Relaxed structures from a DFT study of interstitial O near the interface of amorphous HfO2 on amorphous InGaZn4O7

They can include metastable forms and reference structures, such as a clean host or a free molecule. Learned potentials proposed many of the starting structures, and made any amorphous part.

A periodic cell (Ga11Hf40In11O158Zn44, charge +2), relaxed in HSE06:
264
Lattice="11 0 0 0 11 0 0 0 26.5684" pbc="T T T"
O 4.384 8.632 0.117
O 2.97 6.48 0.616
O 10.974 7.141 0.552
In 1.506 2.546 0.851
O 6.757 8.986 0.939
O 9.708 9.516 0.908
Zn 7.34 7.127 1.131
Zn 0.139 10.828 1.051
O 6.168 5.571 1.313
Zn 5.911 1.813 1.444
Zn 2.86 8.384 1.422
O 1.875 9.998 1.362
O 5.169 0 1.543
O 1.331 4.501 1.455
In 7.977 10.516 1.607
O 10.877 1.611 2.011
Zn 4.416 6.031 1.966
Zn 3.31 0.074 2.147
Zn 10.175 7.928 2.196
O 7.819 1.443 2.307
O 2.636 1.88 2.465
Zn 5.525 9.159 2.538
O 5.399 3.258 2.587
O 8.901 4.135 2.67
Zn 6.924 4.387 2.693
Ga 9.309 2.376 2.758
O 8.435 7.252 2.788
O 4.209 7.819 2.852
Zn 1.472 5.181 3.215
O 3.454 5.431 3.607
O 7.044 9.96 3.588
Zn 0.988 1.858 3.715
In 3.737 3.229 3.732
O 0.113 6.508 3.654
O 10.271 9.175 3.922
O 3.974 10.566 3.997
In 9.05 5.703 4.119
Zn 5.765 0.245 4.38
O 1.73 3.537 4.428
Zn 8.217 8.669 4.423
O 9.965 1.886 4.492
O 7.101 4.879 4.616
Ga 3.623 7.06 4.579
O 2.187 8.349 4.584
Zn 10.141 10.951 4.708
Ga 0.403 7.946 4.774
O 5.006 2.077 5.029
O 1.28 0.312 5.085
Ga 2.729 10.03 5.168
Zn 6.357 3.369 5.465
O 8.291 7.19 5.662
O 5.055 7.39 5.675
Zn 1.045 4.67 5.915
O 10.05 4.952 5.854
Zn 9.564 3.058 6.086
Zn 6.529 6.146 6.062
O 8.9 10.433 6.1
O 2.368 6.071 6.278
O 5.998 10.859 6.373
Ga 1.192 1.338 6.647
O 0.087 7.927 6.575
O 7.761 2.422 6.73
Zn 5.354 8.992 6.712
Zn 4.664 1.32 6.767
Ga 7.674 0.513 6.921
O 0.455 2.973 6.928
O 5.355 4.497 6.882
O 3.287 9.503 6.882
In 9.473 6.548 7.304
Zn 10.17 9.556 7.323
O 2.853 1.127 7.414
Zn 3.703 5.276 7.47
Zn 1.981 7.631 7.549
O 0.169 0.237 7.716
O 7.639 5.501 7.938
O 6.335 8.332 8.319
In 6.599 3.631 8.383
O 5.233 2.019 8.515
Ga 2.651 10.443 8.467
O 7.691 0.257 8.73
Zn 0.632 3.881 8.719
O 10.702 5.589 8.735
O 9.383 8.381 8.713
O 3.51 6.866 8.835
O 2.601 4.129 8.914
O 1.503 9.033 8.886
Zn 3.311 2.333 9.208
Ga 0.256 0.902 9.437
Zn 4.62 8.348 9.409
In 6.713 6.438 9.523
Zn 5.74 0.515 9.595
O 4.193 10.235 9.598
In 7.692 9.339 9.737
O 2.049 0.749 9.84
O 10.685 2.567 9.803
O 5.35 4.886 10.028
In 10.9 8.916 10.232
Zn 8.254 1.337 10.404
O 7.363 3.1 10.373
In 3.316 5.494 10.43
O 10.125 10.855 10.374
Ga 10.254 5.917 10.458
O 8.392 6.075 10.8
O 6.076 7.961 10.808
O 4.043 2.065 11.069
O 0.438 7.146 11.145
O 6.902 10.966 11.076
Zn 5.561 3.314 11.307
O 8.895 8.868 11.431
In 3.333 10.957 11.524
Zn 8.433 4.236 11.583
O 10.428 4.537 11.686
Zn 10.747 2.598 11.759
O 3.666 6.932 12.02
O 1.613 9.822 11.993
O 2.308 4.61 12.086
Zn 2.026 7.965 12.154
Zn 9.386 10.611 12.204
O 9.065 1.589 12.278
Zn 2.693 2.654 12.369
Zn 8.141 7.384 12.373
Ga 5.141 7.941 12.458
O 4.728 9.717 12.596
Zn 6.408 10.74 12.932
O 0.993 1.817 12.987
Zn 0.627 5.408 13.014
O 5.154 3.954 13.137
O 6.457 7.05 13.392
O 3.683 0.862 13.491
O 8.2 4.081 13.528
Zn 3.513 5.024 13.632
O 9.354 6.606 13.672
Zn 1.031 10.823 13.722
O 6.553 1.573 13.794
Zn 6.484 5.103 13.827
O 1.353 7.158 13.813
O 10.175 9.937 13.827
Ga 8.279 2.236 13.862
Zn 10.608 8.052 14.007
O 7.234 9.58 14.298
O 2.94 3.157 14.373
Hf 4.79 2.16 14.626
O 10.906 4.249 14.586
Zn 4.037 10.213 14.607
O 4.5 8.218 14.789
Hf 1.12 2.671 14.974
O 2.098 9.653 14.977
O 9.341 1.484 15.174
Hf 9.239 5.265 15.161
O 3.176 5.726 15.419
Hf 2.625 7.675 15.402
Hf 8.8 10.219 15.415
O 7.22 5.853 15.511
Hf 6.507 7.837 15.519
O 1.015 0.856 15.654
O 10.649 6.904 15.793
O 4.79 0.67 16.027
O 5.078 3.718 15.987
O 8.218 3.72 16.122
O 8.397 8.37 16.232
O 10.527 9.652 16.443
O 7.623 0.387 16.593
O 0.841 7.082 16.573
O 1.8 3.343 16.799
O 5.422 6.544 17.028
O 5.844 9.093 17.013
Hf 1.427 10.319 16.954
Hf 6.519 4.561 17.144
Hf 8.776 2.061 17.167
Hf 3.34 4.66 17.154
O 2.872 8.712 17.196
O 9.1 6.023 17.473
Hf 10.147 7.985 17.56
Hf 5.871 0.051 17.666
O 10.24 3.501 18.079
O 2.028 0.755 18.155
O 10.197 0.933 18.189
Hf 4.523 7.923 18.2
O 7.26 2.856 18.252
O 7.927 5.843 18.312
O 4.895 4.249 18.442
O 3.027 6.246 18.382
Hf 0.924 2.325 18.53
O 0.447 9.307 18.677
O 8.828 8.7 18.967
O 4.703 9.901 18.973
O 7.474 0.267 19.05
O 5.129 1.518 19.214
O 2.305 3.846 19.193
O 0.172 6.609 19.213
Hf 9.64 5.026 19.333
Hf 9.355 10.665 19.612
O 5.744 7.468 19.849
Hf 4.196 3.277 20.085
Hf 1.837 5.708 20.105
Hf 7.171 2.01 20.285
O 8.592 3.668 20.416
Hf 7.711 7.881 20.445
O 0.569 2.042 20.515
Hf 1.137 8.927 20.496
Hf 4.377 0.034 20.561
O 2.731 7.6 20.655
O 2.412 10.427 20.66
O 8.96 1.196 20.813
O 10.922 4.638 20.855
O 8.897 6.406 20.914
O 5.904 3.46 21.095
O 10.86 10.423 21.078
O 3.346 1.747 21.161
O 3.533 4.963 21.214
O 8.373 9.607 21.333
O 6.152 0.592 21.461
Hf 9.954 2.768 21.662
Hf 4.721 7.437 21.696
Hf 1.583 0.871 21.891
O 4.73 9.5 21.885
O 10.96 7.973 22.023
O 6.71 8.083 22.242
O 1.402 5.927 22.319
Hf 10.171 5.946 22.527
O 5.776 5.935 22.608
O 7.877 2.59 22.703
Hf 6.561 10.145 22.805
O 1.673 3.146 22.907
Hf 9.94 9.918 22.928
O 10.81 1.196 22.986
Hf 6.532 4.111 22.977
O 1.494 9.726 23.013
Hf 2.876 4.605 23.14
O 10.279 3.996 23.271
O 3.596 7.367 23.36
O 8.271 5.547 23.453
Hf 1.553 7.694 23.459
O 4.607 3.508 23.617
O 8.303 10.937 23.591
O 2.424 0.947 23.789
O 8.885 8.302 23.797
Hf 7.121 7.136 24.141
O 5.741 0.624 24.234
O 10.957 6.757 24.468
O 6.073 8.944 24.545
Hf 0.491 2.503 24.553
Hf 7.752 1.546 24.705
O 2.442 5.72 24.801
O 10.763 9.757 24.835
Hf 4.068 1.904 24.87
O 7.177 3.621 24.975
Zn 9.118 4.189 24.954
Hf 1.847 10.445 25.045
O 9.529 2.136 25.176
O 5.611 6.144 25.235
O 2.142 8.424 25.266
O 2.392 2.968 25.542
Hf 3.918 7.182 25.456
Hf 9.865 8.141 25.684
O 3.677 0.068 25.79
O 10.98 4.147 25.765
O 8.201 7.05 25.931
O 0.838 0.944 26.052
Hf 5.556 10.205 26.121
O 7.283 0.409 26.338
Zn 5.906 4.43 26.277
O 5.122 2.621 26.376
Hf 1.114 5.674 26.403

A periodic cell (Ga11Hf40In11O158Zn44, charge +1, net moment 1 μB), relaxed in HSE06:
264
Lattice="11 0 0 0 11 0 0 0 26.5684" pbc="T T T"
O 4.376 8.62 0.131
O 10.944 7.107 0.543
O 2.942 6.479 0.648
In 1.47 2.507 0.846
O 6.769 8.965 0.907
O 9.712 9.491 0.877
Zn 7.338 7.099 1.108
Zn 0.157 10.783 1.053
O 6.165 5.541 1.313
Zn 5.907 1.788 1.413
Zn 2.851 8.371 1.433
O 1.294 4.468 1.462
O 1.855 9.966 1.509
O 5.156 10.977 1.514
In 7.983 10.503 1.563
O 10.872 1.577 2.021
Zn 4.418 6.028 1.956
Zn 3.318 0.066 2.171
Zn 10.175 7.915 2.177
O 7.825 1.421 2.29
O 2.631 1.872 2.47
Zn 5.535 9.153 2.492
O 5.418 3.217 2.594
O 8.905 4.113 2.685
Zn 6.928 4.369 2.69
Ga 9.309 2.352 2.76
O 8.437 7.231 2.781
O 4.235 7.811 2.862
Zn 1.484 5.169 3.205
O 3.464 5.424 3.61
O 7.053 9.947 3.569
Zn 0.995 1.848 3.717
In 3.746 3.213 3.724
O 0.123 6.497 3.663
O 10.268 9.162 3.919
O 3.992 10.575 4.02
In 9.062 5.69 4.12
Zn 5.789 0.229 4.384
O 1.741 3.528 4.437
Zn 8.216 8.642 4.39
O 9.97 1.876 4.498
O 7.107 4.88 4.614
Ga 3.645 7.064 4.571
O 2.199 8.344 4.599
Zn 10.147 10.937 4.711
Ga 0.41 7.943 4.773
O 5.021 2.077 5.039
O 1.288 0.306 5.1
Ga 2.741 10.028 5.175
Zn 6.369 3.37 5.468
O 8.298 7.187 5.668
O 5.058 7.391 5.696
Zn 1.059 4.671 5.915
O 10.059 4.954 5.868
Zn 9.58 3.055 6.088
Zn 6.543 6.153 6.062
O 8.925 10.443 6.124
O 2.372 6.074 6.292
O 6.022 10.856 6.38
O 0.094 7.934 6.578
Ga 1.209 1.342 6.654
O 7.777 2.43 6.736
Zn 5.376 8.99 6.737
Zn 4.686 1.315 6.773
Ga 7.693 0.519 6.933
O 0.468 2.976 6.936
O 5.387 4.524 6.883
O 3.299 9.503 6.892
In 9.488 6.559 7.319
Zn 10.191 9.566 7.35
O 2.873 1.133 7.422
Zn 3.728 5.297 7.46
Zn 2.001 7.651 7.545
O 0.186 0.254 7.733
O 7.67 5.522 7.992
O 6.366 8.345 8.349
In 6.616 3.657 8.392
O 5.265 2.03 8.512
Ga 2.671 10.451 8.478
O 7.71 0.266 8.742
Zn 0.651 3.898 8.721
O 9.412 8.39 8.746
O 10.704 5.596 8.767
O 3.526 6.893 8.843
O 2.624 4.137 8.889
O 1.514 9.047 8.891
Zn 3.339 2.346 9.207
Zn 4.657 8.36 9.436
Ga 0.275 0.922 9.452
Zn 5.772 0.522 9.602
In 6.762 6.449 9.595
O 4.219 10.252 9.597
O 10.719 2.59 9.826
In 7.727 9.341 9.777
O 2.068 0.759 9.851
O 5.369 4.901 10.021
In 10.938 8.938 10.273
Zn 8.281 1.381 10.389
O 7.398 3.14 10.376
In 3.332 5.502 10.406
O 10.129 10.868 10.367
Ga 10.273 5.931 10.493
O 6.09 7.979 10.841
O 8.424 6.111 10.904
O 4.078 2.087 11.053
O 6.957 10.984 11.09
O 0.472 7.157 11.168
Zn 5.601 3.33 11.31
O 8.931 8.854 11.482
In 3.354 10.981 11.53
Zn 8.432 4.258 11.655
O 10.437 4.571 11.744
Zn 10.784 2.64 11.783
O 2.319 4.622 12.047
O 1.631 9.82 11.979
O 3.721 6.919 12.059
Zn 2.084 7.969 12.151
Zn 9.345 10.658 12.176
O 9.083 1.652 12.268
Zn 2.759 2.677 12.401
Zn 8.242 7.388 12.541
Ga 5.192 7.961 12.516
O 4.749 9.742 12.568
Zn 6.403 10.771 12.939
O 1.035 1.879 13.015
O 5.213 3.968 13.117
Zn 0.64 5.439 13.064
O 3.709 0.922 13.479
Zn 3.615 5.13 13.472
O 6.495 7.03 13.451
O 8.203 4.111 13.59
Zn 1.059 10.916 13.72
O 6.566 1.589 13.79
O 1.371 7.197 13.824
O 10.202 10.063 13.779
Ga 8.284 2.27 13.859
O 9.506 6.748 13.94
Zn 6.479 5.06 14.034
Zn 10.722 8.226 13.969
O 7.27 9.586 14.259
O 3.003 3.231 14.392
Zn 4.043 10.304 14.635
Hf 4.84 2.236 14.662
O 10.977 4.322 14.656
O 4.53 8.323 14.758
Hf 1.194 2.749 15.015
O 2.119 9.713 14.961
O 9.289 1.49 15.184
O 3.45 5.821 15.239
Hf 9.279 5.272 15.344
Hf 2.688 7.711 15.382
Hf 8.79 10.293 15.371
O 7.273 5.909 15.638
Hf 6.486 7.845 15.557
O 0.99 0.924 15.664
O 4.795 0.713 16.028
O 5.203 3.782 15.976
O 8.232 3.76 16.233
O 8.373 8.403 16.24
O 10.501 9.618 16.306
O 0.708 7.485 16.359
O 1.28 6.328 16.532
O 7.595 0.375 16.591
O 1.923 3.413 16.816
Hf 1.371 10.346 16.937
Hf 3.494 4.738 16.988
O 5.356 6.568 17.022
O 5.831 9.097 17.028
Hf 8.745 2.05 17.212
O 9.72 6.045 17.168
O 2.843 8.749 17.195
Hf 6.626 4.683 17.387
Hf 9.95 8.037 17.536
Hf 5.854 0.062 17.685
O 2.005 0.769 18.123
O 10.232 3.462 18.084
O 10.16 0.902 18.171
Hf 4.457 7.927 18.224
O 7.246 2.835 18.313
O 3.046 6.212 18.341
O 4.859 4.216 18.429
Hf 0.933 2.359 18.531
O 0.266 9.416 18.608
O 7.637 5.787 18.773
O 7.459 0.274 19.045
O 8.702 8.686 18.957
O 4.685 9.895 18.957
O 5.087 1.49 19.223
Hf 9.5 5.074 19.226
O 2.253 3.786 19.316
O 0.304 6.891 19.357
Hf 9.336 10.631 19.603
O 5.624 7.444 19.849
Hf 4.152 3.23 20.066
Hf 1.829 5.676 20.108
Hf 7.158 1.98 20.33
O 8.61 3.632 20.384
Hf 7.629 7.703 20.36
Hf 1.028 8.757 20.358
O 0.569 1.969 20.494
O 2.734 7.583 20.616
O 2.357 10.304 20.556
Hf 4.32 10.972 20.56
O 10.907 4.674 20.739
O 8.962 1.145 20.827
O 8.967 6.404 20.928
O 5.86 3.423 21.094
O 10.843 10.328 21.058
O 3.294 1.666 21.162
O 3.567 5.018 21.19
O 8.321 9.516 21.306
O 6.12 0.523 21.445
Hf 9.988 2.744 21.584
Hf 4.657 7.376 21.681
Hf 1.549 0.708 21.834
O 4.683 9.444 21.89
O 10.937 7.984 22.062
O 6.676 7.99 22.187
O 1.387 5.942 22.303
Hf 10.199 5.899 22.48
O 5.723 5.885 22.648
O 7.825 2.531 22.652
Hf 6.547 10.053 22.745
O 10.817 1.17 22.933
Hf 9.857 9.85 22.864
O 1.713 3.266 22.96
Hf 6.518 4.069 22.962
O 1.602 9.731 23.006
Hf 2.941 4.683 23.139
O 10.278 3.951 23.202
O 8.253 5.495 23.426
O 3.542 7.282 23.363
Hf 1.516 7.716 23.459
O 4.603 3.481 23.624
O 8.26 10.885 23.561
O 2.339 0.998 23.774
O 8.819 8.263 23.792
Hf 7.088 7.073 24.113
O 5.713 0.583 24.23
Hf 0.526 2.472 24.488
O 10.945 6.722 24.466
O 6.031 8.887 24.513
Hf 7.739 1.508 24.653
O 10.764 9.666 24.742
Hf 4.041 1.886 24.852
Zn 9.121 4.138 24.897
O 2.444 5.679 24.855
O 7.164 3.578 24.952
Hf 1.825 10.438 24.994
O 9.525 2.1 25.095
O 5.576 6.12 25.258
O 2.134 8.418 25.272
Hf 3.889 7.169 25.471
O 2.384 2.906 25.589
Hf 9.84 8.092 25.649
O 3.648 0.028 25.748
O 10.973 4.105 25.733
O 8.183 6.989 25.911
O 0.805 0.883 26.045
Hf 5.542 10.184 26.071
O 7.269 0.39 26.312
Zn 5.893 4.4 26.256
O 5.102 2.598 26.365
Hf 1.084 5.632 26.4

A periodic cell (Ga11Hf40In11O158Zn44), relaxed in HSE06:
264
Lattice="11 0 0 0 11 0 0 0 26.5684" pbc="T T T"
O 4.378 8.592 0.125
O 10.932 7.104 0.555
O 2.926 6.462 0.654
In 1.472 2.511 0.836
O 6.751 8.946 0.926
O 9.698 9.486 0.896
Zn 7.326 7.084 1.108
Zn 0.135 10.785 1.05
O 6.152 5.531 1.321
Zn 5.901 1.764 1.419
Zn 2.843 8.355 1.434
O 1.851 9.959 1.445
O 1.268 4.464 1.454
O 5.153 10.954 1.513
In 7.963 10.484 1.581
O 10.861 1.576 2.016
Zn 4.41 6.029 1.969
Zn 3.308 0.053 2.141
Zn 10.155 7.911 2.185
O 7.818 1.409 2.286
O 2.624 1.858 2.45
Zn 5.506 9.134 2.511
O 5.413 3.19 2.6
O 8.885 4.107 2.678
Zn 6.907 4.352 2.7
Ga 9.296 2.347 2.757
O 8.417 7.227 2.784
O 4.194 7.798 2.881
Zn 1.476 5.165 3.193
O 3.457 5.391 3.587
O 7.023 9.941 3.581
Zn 0.982 1.829 3.701
In 3.735 3.193 3.719
O 0.108 6.496 3.66
O 10.239 9.162 3.929
O 3.963 10.582 4.005
In 9.034 5.687 4.112
Zn 5.758 0.207 4.415
O 1.72 3.507 4.409
Zn 8.192 8.653 4.41
O 9.943 1.872 4.497
O 7.085 4.867 4.621
Ga 3.575 7.015 4.613
O 2.168 8.364 4.591
Zn 10.113 10.939 4.723
Ga 0.39 7.944 4.773
O 5.005 2.064 5.044
O 1.26 0.305 5.089
Ga 2.723 10.037 5.171
Zn 6.358 3.353 5.488
O 8.267 7.188 5.664
O 5.025 7.377 5.698
O 10.024 4.949 5.847
Zn 1.021 4.668 5.864
Zn 9.546 3.049 6.091
O 2.36 6.076 6.136
Zn 6.506 6.141 6.062
O 8.878 10.43 6.122
O 5.984 10.84 6.41
Ga 1.181 1.35 6.639
O 0.078 7.938 6.583
O 7.752 2.42 6.747
Zn 4.668 1.326 6.789
Zn 5.297 8.956 6.803
O 0.452 2.993 6.905
O 5.341 4.489 6.877
O 3.269 9.523 6.895
Ga 7.658 0.51 6.954
In 9.446 6.562 7.305
O 2.844 1.143 7.399
Zn 3.691 5.325 7.384
Zn 10.166 9.582 7.354
Zn 1.967 7.702 7.508
O 0.103 0.309 7.708
O 7.601 5.55 7.965
In 6.554 3.692 8.435
O 5.226 2.044 8.532
O 6.195 8.356 8.46
Ga 2.664 10.502 8.497
O 3.426 6.868 8.636
Zn 0.613 3.894 8.692
O 10.654 5.576 8.705
O 9.342 8.413 8.728
O 7.672 0.274 8.767
O 2.57 4.162 8.899
O 1.461 9.135 8.855
Zn 3.312 2.391 9.229
Ga 0.252 0.952 9.435
Zn 4.459 8.324 9.54
Zn 5.752 0.534 9.613
In 6.747 6.515 9.585
O 4.184 10.286 9.651
O 2.05 0.834 9.833
O 10.657 2.612 9.804
In 7.713 9.384 9.845
O 5.337 4.986 10.04
In 10.897 8.959 10.244
In 3.257 5.597 10.346
O 7.35 3.172 10.416
Ga 10.299 5.95 10.444
O 10.118 10.914 10.374
Zn 8.247 1.401 10.452
O 8.46 6.116 10.849
O 0.566 7.157 10.97
O 6.41 8.031 10.972
O 6.917 0.03 11.128
O 4.053 2.189 11.079
O 3.753 7.478 11.28
Zn 5.551 3.45 11.38
O 9.039 8.901 11.497
In 3.371 0.063 11.58
Zn 8.466 4.296 11.632
O 10.496 4.592 11.699
Zn 10.772 2.647 11.759
O 1.637 9.945 12.008
Zn 2.062 8.058 12.1
O 2.492 4.84 12.171
Zn 9.481 10.667 12.243
O 9.094 1.643 12.308
Zn 2.762 2.821 12.422
Ga 5.194 8.027 12.404
Zn 8.226 7.434 12.47
O 4.773 9.808 12.714
O 1.054 1.954 12.977
Zn 0.633 5.464 13.044
Zn 6.439 10.83 13.001
O 5.189 4.071 13.232
O 3.743 1.029 13.486
O 6.492 7.127 13.471
O 8.217 4.14 13.558
O 1.31 7.194 13.66
Zn 1.081 10.904 13.729
O 6.575 1.657 13.845
Ga 8.298 2.318 13.887
Zn 3.559 5.127 13.869
O 9.423 6.703 13.894
O 3.961 7.513 13.884
O 10.227 10.035 13.895
Zn 6.553 5.177 13.954
Zn 10.65 8.141 14.239
O 7.261 9.624 14.329
O 2.961 3.257 14.435
O 10.959 4.335 14.638
Zn 4.035 10.393 14.641
Hf 4.835 2.301 14.711
Hf 1.137 2.734 15.005
O 4.525 8.23 15.009
O 2.214 9.743 14.954
O 9.344 1.572 15.207
Hf 9.3 5.298 15.361
Hf 2.41 7.695 15.409
Hf 8.816 10.389 15.42
Hf 6.662 7.887 15.548
O 1.02 0.882 15.589
O 2.954 5.763 15.634
O 7.291 5.919 15.632
O 4.783 0.745 16.042
O 5.058 3.816 16.095
O 0.532 7.826 16.069
O 8.193 3.795 16.237
O 8.522 8.39 16.181
O 7.572 0.49 16.587
O 10.327 9.991 16.631
O 1.793 3.312 16.846
Hf 1.351 10.319 16.915
O 5.852 9.133 16.96
O 5.438 6.569 17.064
Hf 8.737 2.123 17.249
O 9.784 6.029 17.186
O 2.812 8.725 17.227
Hf 3.339 4.627 17.259
Hf 6.579 4.747 17.395
Hf 10.139 8.029 17.522
Hf 5.858 0.09 17.681
O 1.958 0.739 18.11
O 10.228 3.52 18.091
Hf 4.467 7.934 18.149
O 10.141 1.03 18.308
O 7.239 2.866 18.349
Hf 0.88 2.318 18.546
O 3.007 6.243 18.455
O 4.896 4.263 18.561
O 0.361 9.387 18.655
O 7.654 5.831 18.798
O 8.752 8.662 18.942
O 4.708 9.891 18.94
O 7.464 0.267 19.047
O 5.085 1.489 19.229
O 2.315 3.813 19.222
Hf 9.53 5.114 19.225
O 0.284 6.857 19.341
Hf 9.331 10.607 19.595
O 5.59 7.457 19.838
Hf 4.178 3.219 20.131
Hf 1.818 5.675 20.154
Hf 7.185 1.979 20.337
Hf 7.635 7.671 20.295
O 8.63 3.63 20.405
Hf 1.051 8.772 20.409
O 0.612 1.994 20.538
O 2.38 10.307 20.595
Hf 4.341 10.954 20.558
O 10.924 4.671 20.749
O 2.678 7.552 20.773
O 8.963 1.123 20.859
O 8.965 6.401 20.958
O 5.884 3.399 21.139
O 10.85 10.331 21.066
O 3.323 1.647 21.196
O 3.535 4.954 21.244
O 8.329 9.509 21.301
O 6.135 0.509 21.444
Hf 9.993 2.733 21.591
Hf 4.677 7.364 21.689
Hf 1.567 0.718 21.867
O 4.703 9.428 21.89
O 10.944 7.958 22.076
O 6.697 7.968 22.164
O 1.371 5.881 22.361
Hf 10.187 5.892 22.506
O 5.746 5.87 22.646
O 7.833 2.518 22.688
Hf 6.587 10.021 22.712
O 1.688 3.177 22.94
Hf 9.881 9.843 22.869
O 10.816 1.134 22.961
Hf 6.522 4.053 22.998
O 1.574 9.708 23.023
O 10.276 3.93 23.215
Hf 2.9 4.606 23.174
O 3.577 7.279 23.392
Hf 1.55 7.683 23.446
O 8.259 5.468 23.465
O 4.598 3.459 23.642
O 8.27 10.86 23.572
O 2.361 0.95 23.798
O 8.84 8.235 23.783
Hf 7.095 7.067 24.103
O 5.715 0.583 24.244
Hf 0.503 2.442 24.506
O 10.957 6.716 24.488
O 6.063 8.883 24.502
Hf 7.737 1.48 24.658
O 10.747 9.681 24.776
Hf 4.051 1.85 24.861
Zn 9.113 4.116 24.913
O 2.445 5.657 24.863
O 7.157 3.55 24.985
Hf 1.819 10.405 25.021
O 9.518 2.081 25.126
O 5.587 6.099 25.258
O 2.126 8.386 25.275
Hf 3.892 7.133 25.479
O 2.377 2.903 25.564
O 10.967 4.095 25.737
Hf 9.841 8.086 25.651
O 3.652 0.001 25.768
O 8.176 6.997 25.915
O 0.808 0.881 26.054
Hf 5.547 10.159 26.069
O 7.267 0.363 26.32
Zn 5.881 4.38 26.273
O 5.077 2.585 26.387
Hf 1.068 5.636 26.395
